Relaxed structures from a DFT study of interstitial H near the interface of amorphous HfO2 on amorphous In2O3

They can include metastable forms and reference structures, such as a clean host or a free molecule. Learned potentials proposed many of the starting structures, and made any amorphous part.

A periodic cell (HHf40In52O158, charge -1), relaxed in r2SCAN:
251
Lattice="11 0 0 0 11 0 0 0 26.2338" pbc="T T T"
O 10.885 9.5 0.005
Hf 5.428 5.617 0.192
Hf 7.698 8.156 0.218
O 5.881 9.483 0.169
O 9.53 7.16 0.251
O 10.988 4.583 0.38
In 9.862 0.254 0.626
O 1.076 0.846 0.558
O 3.775 6.596 0.553
O 7.762 0.81 0.699
In 1.756 5.741 0.665
O 2.705 3.719 0.97
O 2.823 9.7 1.119
In 5.73 0.322 1.334
In 0.768 2.926 1.399
O 3.796 1.323 1.588
O 6.4 7.254 1.634
In 4.379 8.358 1.57
O 8.623 9.293 1.7
O 9.896 2.011 1.879
O 5.577 4.614 1.866
In 10.661 8.357 1.915
In 7.926 2.896 2.026
O 1.438 7.296 2.133
In 2.138 0.178 2.452
O 6.15 1.922 2.596
In 4.292 3.109 2.701
O 0.983 4.774 2.875
O 8.289 4.788 2.899
O 0.162 10.236 3.028
O 5.464 9.99 3.054
O 1.343 1.963 3.278
In 7.351 9.085 3.31
In 6.45 5.752 3.474
O 4.198 7.444 3.493
In 10.138 5.369 3.609
In 2.314 6.447 3.813
O 10.038 7.509 3.796
In 10.271 1.468 3.911
H 5.928 3.884 4.019
O 8.248 2.074 4.113
O 3.453 4.51 4.145
O 7.118 7.453 4.453
O 2.604 10.56 4.507
In 6.339 0.999 4.572
O 4.337 1.961 4.641
In 1.584 3.598 4.644
O 10.446 3.437 4.804
In 4.14 9.03 4.897
O 7.783 10.412 4.878
In 0.694 9.566 4.987
O 2.161 8.066 5.313
In 8.284 3.602 5.602
O 9.265 5.506 5.628
O 1.29 5.584 5.569
O 10.633 0.469 5.686
In 4.889 3.761 5.738
In 8.872 7.506 5.657
O 6.569 5.087 5.772
In 3.183 0.881 6.121
O 5.045 10.643 6.139
O 6.734 2.312 6.267
O 1.804 2.555 6.446
O 10.293 8.905 6.467
In 8.906 10.545 6.63
O 4.542 7.913 6.707
In 10.77 4.944 6.966
In 2.59 6.741 7
O 4.109 5.18 7.205
O 7.546 7.971 7.206
In 5.948 6.357 7.301
O 4.216 2.358 7.422
In 0.289 1.592 7.518
O 9.626 3.148 7.475
O 1.85 10.916 7.629
In 5.976 1.401 7.936
In 5.687 9.356 7.869
O 7.366 10.78 8.089
O 1.521 5.027 8.156
O 10.027 6.431 8.278
O 10.069 0.119 8.375
In 2.969 3.637 8.481
In 0.362 9.33 8.545
O 1.643 7.72 8.57
O 7.286 5.171 8.731
O 4.676 10.97 9.035
In 8.259 7.204 9.088
O 5.918 7.669 9.128
O 1.482 2.196 9.356
In 8.713 3.572 9.386
In 2.634 0.384 9.618
O 6.595 2.368 9.682
In 0.644 6.113 9.681
O 9.571 8.869 9.694
In 8.609 10.823 9.989
O 10.422 4.444 10.125
O 4.016 4.227 10.156
In 6.015 4.435 10.254
O 1.329 10.002 10.447
O 9.33 1.833 10.63
In 5.552 0.804 10.917
O 6.667 10.006 10.862
In 0.371 2.893 11.098
O 7.917 7.332 11.194
O 3.568 7.443 11.245
In 5.672 8.01 11.183
O 3.574 1.147 11.372
O 7.819 4.255 11.368
O 0.474 7.154 11.45
O 1.689 4.697 11.596
O 5.726 5.91 11.754
In 9.701 8.281 11.805
In 1.999 8.617 11.852
In 3.647 5.429 11.96
O 9.045 10.3 12.052
O 6.734 1.181 12.535
In 8.292 2.572 12.452
O 0.954 1.584 12.744
In 7.671 5.885 12.744
O 10.239 3.668 12.913
In 0.213 5.505 12.927
In 3.025 2.276 13.075
O 4.487 3.702 13.106
O 5.838 8.669 13.208
In 7.212 10.246 13.229
In 10.513 -0.001 13.312
O 0.215 9.048 13.292
O 9.51 6.799 13.4
O 3.128 9.075 13.55
O 9.275 1.55 14.032
O 7.217 3.48 14.198
O 1.637 3.888 14.247
O 3.98 6.088 14.161
O 3.659 1.018 14.611
Hf 0.129 2.649 14.618
O 6.725 6.022 14.581
O 0.786 6.414 14.735
Hf 4.527 8.093 14.724
O 8.746 9.282 14.674
Hf 5.416 4.319 14.804
In 2.256 10.429 14.832
O 0.513 0.539 15.142
Hf 10.454 8.025 15.123
O 6.908 0.347 15.157
Hf 2.442 5.501 15.52
Hf 7.948 2.201 15.63
O 9.696 3.633 15.668
O 1.219 8.814 15.72
O 3.618 3.859 15.931
O 6.176 8.418 15.854
O 3.873 9.75 16.084
Hf 4.939 0.623 16.197
O 5.913 2.596 16.272
O 9.245 6.534 16.264
O 3.357 7.175 16.34
Hf 7.162 6.833 16.447
Hf 8.094 10.066 16.483
O 9.155 0.821 16.595
O 0.906 2.443 16.615
O 5.716 5.357 16.709
O 10.061 9.356 16.887
Hf 9.408 4.744 17.297
Hf 0.108 0.756 17.401
O 1.756 5.056 17.368
Hf 2.291 8.515 17.394
O 8.055 3.229 17.486
O 6.261 10.713 17.48
O 3.676 1.165 17.629
Hf 2.587 3.12 17.646
O 7.845 8.363 17.76
O 1.542 10.408 17.87
Hf 6.257 3.987 18.004
O 0.679 7.482 18.138
O 7.664 5.617 18.246
O 4.417 3.438 18.55
O 10.628 4.451 18.787
Hf 9.934 8.611 18.804
O 8.502 10.368 18.804
O 10.1 1.55 19.029
O 1.515 1.661 18.956
Hf 6.587 9.659 19.117
O 3.182 9.027 19.216
Hf 2.941 0.14 19.379
Hf 1.23 5.823 19.375
O 5.85 7.823 19.389
O 2.148 3.885 19.625
O 3.169 6.268 19.575
O 9.091 7.167 19.884
O 4.98 10.702 19.907
Hf 0.259 2.919 20.126
O 6.149 4.463 20.08
Hf 7.163 6.391 20.22
O 10.525 9.88 20.236
Hf 8.959 0.585 20.413
Hf 4.11 3.648 20.518
Hf 4.048 7.654 20.54
O 7.221 1.779 20.565
O 0.545 7.403 20.666
O 3.682 1.687 20.773
O 7.211 10.223 21.037
O 0.314 4.902 21.177
O 1.949 10.729 21.209
O 9.597 2.477 21.319
O 8.457 5.116 21.277
Hf 5.649 0.753 21.533
O 5.5 6.636 21.548
Hf 0.873 9.081 21.743
Hf 7.479 3.463 21.811
Hf 9.922 6.518 21.835
O 1.107 2.453 21.98
O 3.219 4.717 21.955
O 7.832 7.584 21.959
O 5.397 2.831 22.131
O 2.809 8.022 22.081
O 9.35 0.105 22.351
O 10.032 8.515 22.633
O 4.268 10.913 22.713
Hf 2.496 1.054 22.821
Hf 8.062 9.548 22.869
Hf 1.337 4.437 23.019
O 6.502 4.758 23.176
O 0.62 6.43 23.237
Hf 10.254 1.77 23.27
Hf 6.591 6.768 23.398
O 6.799 0.287 23.474
O 8.228 2.721 23.475
Hf 4.473 4.387 23.583
O 6.176 8.797 23.599
O 0.837 0.575 23.806
O 3.009 2.819 23.792
O 1.172 9.013 23.832
O 9.153 6.277 23.866
O 10.758 3.647 23.982
O 4.665 6.396 24.11
Hf 2.655 7.297 24.059
O 2.543 5.228 24.459
Hf 5.057 10.281 24.521
Hf 10.477 7.867 24.69
O 8.581 8.997 24.784
O 3.161 0.437 24.866
O 3.541 8.926 24.893
O 9.402 1.083 24.988
Hf 7.472 1.74 25.096
In 9.4 4.755 25.315
O 6.96 6.528 25.437
O 5.509 1.132 25.546
O 4.977 3.891 25.467
O 1.278 7.354 25.612
Hf 1.81 10.091 25.569
In 3.561 2.268 25.875
O 7.921 3.507 26.14

A periodic cell (HHf40In52O158, charge -1), relaxed in r2SCAN:
251
Lattice="11 0 0 0 11 0 0 0 26.2338" pbc="T T T"
O 5.73 9.543 0.228
Hf 5.771 5.374 0.33
O 9.717 7.111 0.268
Hf 7.843 7.867 0.3
O 0.066 4.559 0.405
In 1.913 5.694 0.515
O 4.044 6.371 0.549
O 1.064 0.804 0.601
In 9.808 0.188 0.656
O 7.722 0.864 0.768
H 7.71 5.84 0.807
O 2.752 3.666 1.014
O 2.791 9.62 1.132
In 5.714 0.33 1.396
In 0.785 2.896 1.434
In 4.37 8.247 1.393
O 3.776 1.263 1.61
O 8.728 9.312 1.65
O 9.909 1.984 1.891
O 6.489 7.53 1.86
In 10.789 8.315 1.907
In 7.924 2.844 2.058
O 1.55 7.185 2.061
O 5.621 4.618 2.165
In 2.14 0.125 2.457
O 6.09 2.015 2.644
In 4.198 3.066 2.713
O 1.001 4.708 2.932
O 0.236 10.148 3.079
O 8.223 4.635 3.223
O 1.371 1.923 3.313
In 7.439 9.121 3.269
O 5.603 10.188 3.277
O 4.257 7.447 3.429
In 6.442 5.989 3.49
In 10.16 5.324 3.649
O 10.038 7.431 3.735
In 2.369 6.404 3.791
In 10.291 1.408 3.919
O 8.249 1.918 4.083
O 3.494 4.485 4.193
O 2.692 10.537 4.521
In 6.345 0.903 4.571
O 7.155 7.578 4.567
O 4.347 1.979 4.665
In 1.567 3.576 4.684
O 10.415 3.391 4.805
In 4.244 9.022 4.85
O 7.901 10.356 4.926
In 0.804 9.57 5.055
O 2.234 8.019 5.285
In 8.249 3.61 5.4
O 6.377 5.019 5.442
O 1.266 5.564 5.58
O 10.724 0.447 5.697
O 9.224 5.493 5.704
In 8.952 7.526 5.656
In 4.79 3.695 5.831
In 3.209 0.848 6.147
O 6.699 2.382 6.205
O 5.108 10.678 6.197
O 1.843 2.535 6.463
O 10.374 8.875 6.485
In 8.987 10.537 6.648
O 4.61 7.902 6.652
In 10.741 4.911 7.024
In 2.609 6.71 6.996
In 6.012 6.33 7.16
O 7.584 7.885 7.221
O 4.162 5.179 7.257
In 0.318 1.574 7.539
O 4.218 2.319 7.485
O 9.662 3.076 7.468
O 1.882 10.874 7.618
In 6.015 1.35 7.867
In 5.73 9.311 7.886
O 7.41 10.752 8.084
O 1.551 4.998 8.151
O 10.081 6.446 8.317
O 10.118 0.079 8.395
In 2.962 3.595 8.545
O 7.277 5.134 8.606
O 1.696 7.682 8.586
In 0.372 9.259 8.578
O 4.707 10.934 9.024
In 8.271 7.146 9.099
O 5.921 7.622 9.125
In 8.697 3.48 9.339
O 1.501 2.147 9.376
In 2.66 0.327 9.606
O 6.626 2.361 9.606
In 0.693 6.058 9.718
O 9.567 8.841 9.706
O 10.426 4.373 10.03
In 8.625 10.787 9.993
O 4.034 4.163 10.197
In 6.024 4.464 10.177
O 1.341 9.97 10.448
O 9.328 1.789 10.637
In 5.58 0.795 10.863
O 6.679 9.984 10.853
In 0.348 2.873 11.091
O 7.913 7.289 11.193
In 5.673 7.987 11.175
O 3.6 1.104 11.349
O 7.819 4.245 11.3
O 3.562 7.422 11.268
O 1.667 4.715 11.546
O 0.459 7.142 11.459
O 5.727 5.879 11.739
In 9.682 8.259 11.817
In 1.988 8.596 11.873
In 3.647 5.409 11.965
O 9.031 10.282 12.064
In 8.274 2.575 12.426
O 6.718 1.185 12.51
O 0.959 1.593 12.745
In 7.665 5.839 12.747
O 10.219 3.673 12.879
In 0.216 5.501 12.95
In 3.038 2.229 13.029
O 4.439 3.701 13.127
O 5.819 8.67 13.197
In 7.189 10.249 13.223
O 0.196 9.047 13.293
In 10.486 10.997 13.327
O 9.491 6.784 13.41
O 3.11 9.09 13.558
O 9.258 1.568 14.018
O 7.196 3.511 14.161
O 1.578 3.953 14.24
O 3.974 6.095 14.168
O 3.642 1.031 14.61
Hf 0.115 2.664 14.611
O 6.712 6.038 14.584
O 0.777 6.461 14.734
Hf 4.512 8.109 14.724
O 8.73 9.301 14.678
Hf 5.385 4.342 14.808
In 2.238 10.45 14.836
O 6.885 0.368 15.148
O 0.493 0.559 15.137
Hf 10.434 8.043 15.128
Hf 2.416 5.526 15.526
Hf 7.926 2.229 15.607
O 9.674 3.656 15.646
O 1.192 8.848 15.721
O 3.582 3.882 15.935
O 6.159 8.442 15.852
O 3.859 9.774 16.08
Hf 4.92 0.638 16.199
O 5.89 2.627 16.249
O 9.232 6.554 16.268
O 3.328 7.204 16.335
Hf 7.145 6.857 16.446
Hf 8.077 10.097 16.484
O 9.127 0.859 16.589
O 0.878 2.46 16.61
O 5.691 5.383 16.71
O 10.048 9.408 16.895
Hf 9.392 4.757 17.287
Hf 0.073 0.778 17.412
O 1.706 5.077 17.363
Hf 2.253 8.537 17.391
O 8.03 3.252 17.464
O 6.245 10.742 17.487
O 3.662 1.195 17.631
Hf 2.553 3.152 17.653
O 7.848 8.393 17.75
O 1.518 10.441 17.867
Hf 6.232 4.006 18
O 0.64 7.508 18.135
O 7.649 5.633 18.237
O 4.385 3.478 18.547
O 10.59 4.466 18.798
Hf 9.899 8.636 18.803
O 8.482 10.402 18.814
O 10.072 1.571 19.049
O 1.492 1.695 18.958
Hf 6.576 9.69 19.129
O 3.178 9.081 19.17
O 5.845 7.852 19.335
Hf 2.925 0.179 19.373
Hf 1.181 5.845 19.382
O 3.114 6.323 19.535
O 2.12 3.921 19.633
O 9.049 7.204 19.899
O 4.967 10.709 19.936
Hf 0.231 2.938 20.146
O 6.138 4.462 20.074
Hf 7.147 6.4 20.204
O 10.5 9.909 20.233
Hf 8.935 0.602 20.449
Hf 4.094 3.673 20.525
Hf 4.021 7.705 20.473
O 7.205 1.812 20.622
O 0.485 7.415 20.661
O 3.689 1.716 20.758
O 7.21 10.247 21.059
O 0.273 4.908 21.2
O 1.924 10.773 21.202
O 8.429 5.125 21.281
O 9.59 2.474 21.361
O 5.464 6.647 21.434
Hf 5.634 0.767 21.556
Hf 0.834 9.115 21.714
Hf 7.438 3.502 21.866
Hf 9.879 6.53 21.861
O 1.099 2.475 21.995
O 3.166 4.693 21.976
O 7.8 7.568 22
O 2.762 8.101 21.985
O 5.367 2.874 22.166
O 9.337 0.102 22.385
O 10.004 8.517 22.637
O 4.248 10.98 22.744
Hf 2.464 1.064 22.84
Hf 8.047 9.544 22.924
Hf 1.307 4.429 23.035
O 6.457 4.827 23.221
O 0.648 6.457 23.216
Hf 10.226 1.769 23.309
Hf 6.383 6.869 23.333
O 6.804 0.316 23.532
O 8.2 2.76 23.527
O 6.092 8.9 23.476
Hf 4.429 4.398 23.615
O 0.812 0.602 23.83
O 2.988 2.818 23.834
O 4.455 6.445 23.779
O 1.151 9.051 23.791
O 9.226 6.253 23.948
Hf 2.606 7.322 23.947
O 10.749 3.637 24.024
O 2.489 5.22 24.526
Hf 5.03 10.291 24.564
Hf 10.509 7.871 24.678
O 8.54 8.888 24.819
O 3.135 0.414 24.895
O 3.525 8.9 24.863
O 9.361 1.069 25.03
Hf 7.436 1.729 25.111
In 9.43 4.739 25.401
O 6.548 6.847 25.355
O 5.017 3.878 25.49
O 5.483 1.163 25.577
O 1.351 7.414 25.601
Hf 1.805 10.043 25.584
In 3.561 2.231 25.886
O 7.824 3.548 26.181
O 10.889 9.487 26.217

A periodic cell (HHf40In52O158, charge -1), relaxed in r2SCAN:
251
Lattice="11 0 0 0 11 0 0 0 26.2338" pbc="T T T"
Hf 5.47 5.582 0.215
Hf 7.707 8.144 0.198
O 5.886 9.476 0.159
O 9.532 7.167 0.261
O 10.96 4.578 0.373
O 3.812 6.558 0.546
O 1.052 0.841 0.568
In 1.778 5.697 0.567
In 9.847 0.243 0.657
O 7.737 0.828 0.715
O 2.684 3.699 0.97
O 2.807 9.68 1.115
In 5.69 0.311 1.322
In 0.734 2.918 1.403
In 4.381 8.349 1.527
O 3.763 1.311 1.586
O 6.398 7.219 1.583
O 8.637 9.332 1.657
O 9.865 2.016 1.915
O 5.581 4.618 1.943
In 10.694 8.326 1.871
In 7.878 2.894 2.025
O 1.463 7.229 2.069
In 2.108 0.162 2.45
O 6.117 1.878 2.611
In 4.287 3.079 2.702
O 0.94 4.718 2.869
O 5.4 9.921 2.996
O 0.173 10.175 2.996
O 8.186 4.758 3.106
O 1.295 1.938 3.293
In 7.389 9.266 3.277
In 6.24 5.98 3.459
O 4.277 7.351 3.475
In 10.13 5.387 3.603
In 2.323 6.408 3.746
O 10.06 7.499 3.759
In 10.233 1.531 3.978
O 8.214 2.079 4.099
H 6.011 3.674 4.126
O 3.453 4.513 4.107
O 7.133 7.617 4.374
O 2.598 10.55 4.51
In 6.304 1.085 4.648
O 4.27 1.971 4.649
In 1.587 3.575 4.621
In 4.16 9.028 4.849
O 10.42 3.493 4.884
O 7.77 10.508 4.894
In 0.688 9.549 4.961
In 7.984 3.844 5.234
O 2.179 8.04 5.205
O 1.258 5.583 5.505
O 6.345 5.325 5.6
In 8.828 7.557 5.588
O 10.636 0.463 5.696
In 4.822 3.781 5.746
O 9.177 5.552 5.652
In 3.171 0.877 6.138
O 5.055 10.674 6.085
O 6.7 2.479 6.301
O 1.792 2.556 6.431
O 10.278 8.889 6.436
In 8.909 10.553 6.648
O 4.497 7.973 6.703
In 10.737 4.811 6.828
In 2.545 6.729 6.909
O 4.047 5.204 7.184
O 7.542 8.039 7.174
In 5.865 6.41 7.33
O 4.195 2.377 7.439
In 0.294 1.611 7.569
O 1.854 10.934 7.645
O 9.801 3.14 7.709
In 5.674 9.438 7.844
In 6.008 1.519 7.998
O 1.45 5.018 8.107
O 7.368 10.859 8.085
O 10.071 0.109 8.395
O 9.792 6.03 8.438
O 1.518 7.713 8.411
In 2.939 3.669 8.501
In 0.401 9.419 8.544
O 7.177 5.214 8.692
O 4.685 -0.001 9.022
In 8.187 7.285 9.062
O 5.912 7.751 9.107
O 1.502 2.194 9.381
In 8.98 4.024 9.429
In 2.676 0.403 9.64
In 0.583 6.199 9.561
O 9.632 8.811 9.649
O 6.465 2.336 9.821
In 8.62 10.89 10.006
O 4.023 4.379 10.087
In 6.041 4.384 10.264
O 1.402 9.962 10.418
O 9.386 1.91 10.624
O 10.653 4.594 10.554
O 6.673 10.02 10.861
In 5.517 0.797 10.991
In 0.39 2.735 11.165
O 3.596 7.425 11.241
O 7.938 7.361 11.177
In 5.687 8.013 11.18
O 7.908 4.304 11.324
O 3.546 1.169 11.414
O 0.611 7.077 11.43
O 5.777 5.905 11.738
In 9.778 8.242 11.754
O 1.937 4.251 11.939
In 2.042 8.611 11.875
In 3.707 5.42 11.972
O 9.092 10.264 12.004
In 8.33 2.583 12.434
O 6.803 1.164 12.538
In 7.695 5.915 12.738
O 0.93 1.47 12.838
In 0.246 5.39 12.809
O 10.253 3.587 13.007
In 2.958 2.425 13.067
O 4.594 3.685 13.108
O 5.87 8.649 13.205
In 7.247 10.227 13.203
O 9.562 6.769 13.343
O 0.25 8.999 13.253
In 10.439 10.905 13.439
O 3.173 9.089 13.55
O 9.238 1.498 14.055
O 7.258 3.474 14.197
O 3.997 6.082 14.158
O 1.624 3.808 14.443
O 3.643 1.075 14.604
O 6.755 6.016 14.581
O 0.827 6.375 14.633
O 8.824 9.315 14.632
Hf 0.118 2.578 14.675
Hf 4.553 8.091 14.731
Hf 5.454 4.303 14.804
In 2.276 10.461 14.801
Hf 10.503 7.952 15.079
O 6.898 0.309 15.153
O 0.496 0.477 15.226
Hf 2.454 5.48 15.513
Hf 7.946 2.173 15.632
O 9.682 3.575 15.708
O 1.238 8.789 15.682
O 6.231 8.416 15.838
O 3.662 3.868 15.961
O 3.89 9.75 16.058
Hf 4.937 0.624 16.166
O 9.268 6.498 16.247
O 5.921 2.584 16.262
O 3.384 7.169 16.34
Hf 7.188 6.812 16.448
Hf 8.098 10.035 16.471
O 9.138 0.789 16.616
O 0.881 2.397 16.691
O 5.741 5.358 16.719
O 10.071 9.328 16.887
Hf 9.409 4.707 17.309
Hf 0.092 0.703 17.433
O 1.758 5.043 17.364
Hf 2.294 8.503 17.369
O 8.045 3.201 17.513
O 6.263 10.698 17.475
O 3.673 1.149 17.62
Hf 2.594 3.097 17.633
O 7.863 8.34 17.765
O 1.557 10.38 17.873
Hf 6.256 3.973 18.007
O 0.694 7.461 18.123
O 7.682 5.6 18.254
O 4.424 3.405 18.561
O 10.632 4.435 18.8
Hf 9.941 8.589 18.793
O 8.507 10.347 18.815
O 10.086 1.545 19.047
O 1.517 1.618 19.002
Hf 6.591 9.651 19.108
O 3.196 8.999 19.2
Hf 2.948 0.123 19.368
Hf 1.24 5.799 19.359
O 5.861 7.81 19.385
O 2.15 3.861 19.62
O 3.188 6.219 19.586
O 9.102 7.147 19.89
O 4.984 10.693 19.904
Hf 0.263 2.896 20.13
O 6.154 4.451 20.084
Hf 7.173 6.376 20.211
O 10.541 9.868 20.223
Hf 8.955 0.574 20.42
Hf 4.109 3.646 20.518
Hf 4.053 7.634 20.518
O 7.225 1.773 20.582
O 0.554 7.383 20.649
O 3.695 1.679 20.78
O 7.206 10.218 21.041
O 0.321 4.882 21.184
O 1.966 10.71 21.215
O 9.6 2.462 21.343
O 8.458 5.102 21.287
Hf 5.642 0.751 21.523
O 5.503 6.615 21.536
Hf 0.879 9.064 21.721
Hf 7.484 3.454 21.824
Hf 9.935 6.499 21.823
O 1.113 2.435 21.988
O 3.22 4.706 21.977
O 7.831 7.571 21.96
O 5.399 2.827 22.143
O 2.82 8.013 22.062
O 9.355 0.087 22.358
O 10.037 8.496 22.62
O 4.276 10.908 22.715
Hf 2.495 1.035 22.816
Hf 8.062 9.531 22.86
Hf 1.345 4.419 23.017
O 6.502 4.746 23.194
O 0.647 6.423 23.223
Hf 10.257 1.748 23.282
Hf 6.564 6.765 23.377
O 6.811 0.283 23.494
O 8.239 2.741 23.509
Hf 4.479 4.364 23.595
O 6.17 8.792 23.591
O 0.839 0.562 23.818
O 3.008 2.805 23.798
O 1.177 9.007 23.809
O 9.19 6.259 23.868
O 10.775 3.622 23.989
Hf 2.657 7.287 24.029
O 4.644 6.383 24.079
O 2.525 5.214 24.494
Hf 5.053 10.273 24.515
Hf 10.483 7.855 24.672
O 8.583 8.976 24.769
O 3.155 0.418 24.866
O 3.54 8.908 24.887
O 9.395 1.076 25.011
Hf 7.462 1.721 25.097
In 9.389 4.707 25.279
O 6.959 6.519 25.413
O 5.492 1.127 25.546
O 4.97 3.876 25.491
O 1.285 7.366 25.596
Hf 1.8 10.071 25.552
In 3.532 2.252 25.872
O 7.883 3.525 26.167
O 10.88 9.497 26.216

A periodic cell (HHf40In52O158, charge -1), relaxed in r2SCAN:
251
Lattice="11 0 0 0 11 0 0 0 26.2338" pbc="T T T"
O 10.898 9.498 0.006
O 9.557 7.131 0.223
Hf 7.721 8.148 0.223
O 5.895 9.49 0.215
O 0.114 4.584 0.333
Hf 5.581 5.53 0.374
In 1.861 5.743 0.548
In 9.915 0.274 0.599
O 1.136 0.825 0.558
O 3.902 6.509 0.557
O 7.808 0.839 0.726
O 2.792 3.695 1.005
O 2.841 9.655 1.115
In 5.807 0.359 1.371
In 0.831 2.947 1.414
In 4.42 8.331 1.495
O 3.842 1.267 1.597
O 6.468 7.234 1.655
O 8.675 9.25 1.715
O 9.983 2.024 1.838
In 10.7 8.318 1.894
In 8.022 2.885 2.085
O 5.612 4.629 2.122
O 1.464 7.229 2.077
In 2.191 0.135 2.448
O 8.54 4.936 2.49
O 6.166 2.026 2.617
In 4.245 3.071 2.707
O 1.048 4.737 2.893
O 0.184 10.239 3.009
O 5.616 10.142 3.159
O 1.441 1.937 3.269
O 4.164 7.582 3.439
In 7.436 9.107 3.358
In 6.767 5.692 3.527
In 10.215 5.391 3.608
In 10.395 1.3 3.839
In 2.368 6.42 3.775
O 10.256 7.569 3.914
O 8.353 1.699 4.015
H 7.175 3.816 4.127
O 3.49 4.489 4.183
O 7.363 7.425 4.42
In 6.335 0.908 4.547
O 2.587 10.518 4.524
O 4.368 1.987 4.65
In 1.58 3.574 4.647
O 10.431 3.331 4.697
In 4.12 9.031 4.932
In 0.653 9.416 4.944
O 7.712 10.275 5.057
O 2.167 7.987 5.311
In 8.393 3.344 5.472
O 6.182 5.241 5.573
O 9.186 5.398 5.561
O 1.22 5.536 5.55
O 10.687 0.391 5.691
In 4.805 3.738 5.822
In 8.961 7.437 5.784
In 3.163 0.86 6.12
O 6.711 2.308 6.222
O 5.017 10.666 6.176
O 1.797 2.523 6.431
O 10.328 8.874 6.544
O 4.495 7.944 6.739
In 8.943 10.527 6.662
In 10.706 4.875 6.951
In 2.528 6.695 7.01
O 7.504 7.905 7.218
O 4.034 5.171 7.322
In 5.874 6.367 7.276
O 9.605 3.056 7.424
In 0.307 1.54 7.515
O 4.188 2.351 7.452
O 1.865 10.898 7.664
In 5.963 1.365 7.891
In 5.687 9.343 7.891
O 1.446 4.977 8.149
O 7.366 10.761 8.113
O 9.955 6.414 8.187
O 10.073 0.103 8.405
In 2.929 3.628 8.54
O 1.601 7.674 8.587
In 0.359 9.314 8.572
O 7.225 5.141 8.667
O 4.677 10.963 9.044
In 8.205 7.164 9.099
O 5.883 7.652 9.151
In 8.642 3.495 9.337
O 1.462 2.175 9.368
In 2.63 0.365 9.638
O 6.597 2.365 9.627
In 0.562 6.091 9.658
O 9.544 8.83 9.694
O 10.352 4.404 10.039
In 8.592 10.793 9.996
O 3.997 4.144 10.22
In 5.987 4.443 10.231
O 1.317 9.985 10.463
O 9.303 1.81 10.629
In 5.554 0.801 10.893
O 6.651 9.988 10.882
In 0.323 2.901 11.081
O 7.889 7.299 11.199
In 5.642 7.994 11.203
O 7.789 4.245 11.336
O 3.536 7.419 11.267
O 3.576 1.119 11.379
O 0.427 7.136 11.435
O 1.638 4.699 11.559
O 5.697 5.891 11.759
In 9.663 8.264 11.813
In 1.964 8.589 11.867
In 3.613 5.408 11.97
O 9.027 10.29 12.058
In 8.271 2.575 12.439
O 6.713 1.188 12.523
O 0.938 1.599 12.733
In 7.649 5.851 12.752
O 10.211 3.676 12.89
In 0.198 5.508 12.938
In 3.013 2.26 13.055
O 4.449 3.703 13.13
O 5.818 8.67 13.218
In 7.188 10.25 13.227
In 10.501 0.005 13.302
O 0.189 9.043 13.287
O 9.482 6.79 13.409
O 3.106 9.076 13.552
O 9.261 1.561 14.021
O 7.202 3.504 14.182
O 1.601 3.922 14.237
O 3.963 6.092 14.17
O 3.644 1.028 14.611
Hf 0.114 2.659 14.611
O 6.706 6.035 14.589
O 0.774 6.44 14.731
Hf 4.508 8.099 14.731
O 8.725 9.288 14.678
Hf 5.391 4.334 14.813
In 2.244 10.442 14.827
O 0.499 0.554 15.129
Hf 10.436 8.039 15.126
O 6.894 0.364 15.15
Hf 2.419 5.516 15.526
Hf 7.934 2.223 15.619
O 9.684 3.651 15.658
O 1.201 8.835 15.717
O 3.595 3.875 15.939
O 6.15 8.428 15.867
O 3.856 9.766 16.084
Hf 4.927 0.637 16.195
O 5.898 2.616 16.263
O 9.237 6.548 16.269
O 3.333 7.19 16.343
Hf 7.149 6.851 16.452
Hf 8.088 10.091 16.482
O 9.142 0.849 16.589
O 0.899 2.456 16.607
O 5.699 5.374 16.719
O 10.056 9.391 16.886
Hf 9.4 4.758 17.296
Hf 0.094 0.777 17.401
O 1.732 5.07 17.373
Hf 2.273 8.541 17.389
O 8.041 3.248 17.476
O 6.253 10.735 17.479
O 3.673 1.187 17.631
Hf 2.576 3.141 17.657
O 7.85 8.387 17.752
O 1.532 10.437 17.868
Hf 6.245 4.004 18.011
O 0.665 7.504 18.134
O 7.659 5.632 18.247
O 4.405 3.46 18.563
O 10.613 4.471 18.797
Hf 9.923 8.633 18.799
O 8.495 10.395 18.805
O 10.096 1.573 19.032
O 1.512 1.69 18.957
Hf 6.585 9.683 19.118
O 3.177 9.059 19.199
Hf 2.939 0.168 19.379
Hf 1.217 5.845 19.38
O 5.853 7.843 19.355
O 2.142 3.914 19.64
O 3.158 6.291 19.567
O 9.076 7.202 19.894
O 4.978 10.716 19.917
Hf 0.257 2.943 20.135
O 6.145 4.479 20.086
Hf 7.162 6.412 20.222
O 10.522 9.906 20.226
Hf 8.957 0.607 20.421
Hf 4.106 3.673 20.539
Hf 4.051 7.685 20.504
O 7.218 1.8 20.575
O 0.531 7.422 20.659
O 3.685 1.71 20.777
O 7.213 10.237 21.044
O 0.307 4.923 21.191
O 1.943 10.769 21.207
O 9.6 2.496 21.323
O 8.45 5.136 21.281
Hf 5.65 0.773 21.543
O 5.507 6.674 21.512
Hf 0.869 9.112 21.72
Hf 7.464 3.488 21.82
Hf 9.917 6.536 21.844
O 1.115 2.488 21.994
O 3.217 4.729 21.991
O 7.828 7.594 21.986
O 2.808 8.075 22.032
O 5.391 2.848 22.147
O 9.355 0.126 22.357
O 10.036 8.536 22.629
O 4.271 10.93 22.723
Hf 2.494 1.074 22.835
Hf 8.069 9.566 22.881
Hf 1.328 4.458 23.039
O 6.483 4.782 23.185
O 0.661 6.47 23.225
Hf 10.254 1.809 23.272
Hf 6.54 6.797 23.395
O 6.799 0.305 23.484
O 8.213 2.726 23.469
Hf 4.466 4.411 23.635
O 6.188 8.823 23.626
O 0.838 0.621 23.819
O 3.02 2.831 23.832
O 1.187 9.062 23.798
O 9.213 6.295 23.883
O 10.737 3.687 23.985
O 4.605 6.448 23.975
Hf 2.666 7.331 23.993
O 2.531 5.252 24.509
Hf 5.073 10.31 24.528
Hf 10.502 7.892 24.669
O 8.602 9.015 24.796
O 3.178 0.428 24.874
O 3.57 8.924 24.881
O 9.407 1.118 24.992
Hf 7.49 1.787 25.115
In 9.427 4.835 25.417
O 6.935 6.536 25.438
O 5.011 3.921 25.525
O 5.538 1.148 25.57
O 1.333 7.434 25.593
Hf 1.834 10.066 25.574
In 3.593 2.242 25.889
O 7.907 3.557 26.154
